Relaxed surfaces of Sr3Cu2O6 (I4/mmm)

Miller indices refer to the conventional cell with roughly a = 3.9 Å, c = 20.4 Å. A slab's termination, or an adsorbate's site, needn't be the most stable one. Unless it was free, the lattice is the bulk crystal's, which may come from another functional.

A (114) slab (12 Cu, 36 O and 18 Sr atoms, net moment 2.1 μB), relaxed in r2SCAN:
66
Lattice="5.4362 0 0 -2.7181 11.3267 0 0 0 30.204" pbc="T T F"
Cu 2.718 9.064 8.157
O -1.253 8.128 8.568
O 1.253 8.128 8.568
Sr 0 10.499 8.741
O 2.718 10.794 8.651
Sr 2.718 5.97 9.124
O 1.444 3.924 9.619
O 3.992 3.924 9.619
O 2.718 1.238 9.831
Sr 0 1.767 9.827
Cu 0 7.725 9.97
Cu 2.718 3.076 10.586
O 0 9.528 10.979
O -1.383 6.937 11.064
O 1.383 6.937 11.064
Sr 2.718 9.207 11.061
Sr 0 4.788 11.483
O 1.361 2.633 11.905
O 4.075 2.633 11.905
O 0 0.04 12.097
Sr 2.718 0.368 12.254
Cu 2.718 6.494 12.423
Cu 0 1.743 12.98
Sr 0 7.907 13.206
O 2.718 8.219 13.378
O -1.354 5.653 13.509
O 1.354 5.653 13.509
Sr 2.718 3.495 13.894
O 1.358 1.342 14.306
O 4.078 1.342 14.306
O 0 10.071 14.454
Sr 2.718 10.391 14.643
Cu 0 5.226 14.826
Cu 2.718 0.464 15.378
Sr 2.718 6.626 15.561
O 0 6.945 15.75
O 1.36 4.348 15.898
O 4.076 4.348 15.898
Sr 0 2.195 16.31
O 1.364 0.037 16.695
O 4.072 0.037 16.695
O 2.718 8.798 16.826
Sr 0 9.11 16.998
Cu 2.718 3.948 17.224
Cu 2.718 10.522 17.781
Sr 0 5.322 17.95
O 2.718 5.65 18.107
O 1.357 3.057 18.299
O 4.079 3.057 18.299
Sr 2.718 0.902 18.721
Sr 2.718 7.81 19.143
O -1.383 10.08 19.14
O 1.383 10.08 19.14
O 0 7.489 19.225
Cu 0 2.614 19.618
Cu 0 9.292 20.234
Sr 2.718 3.923 20.377
O 0 4.453 20.373
O 1.274 1.766 20.585
O 4.162 1.766 20.585
Sr 2.718 11.047 21.08
Sr 0 6.518 21.463
O 2.718 6.223 21.553
O -1.253 8.889 21.636
O 1.253 8.889 21.636
Cu 2.718 7.953 22.047
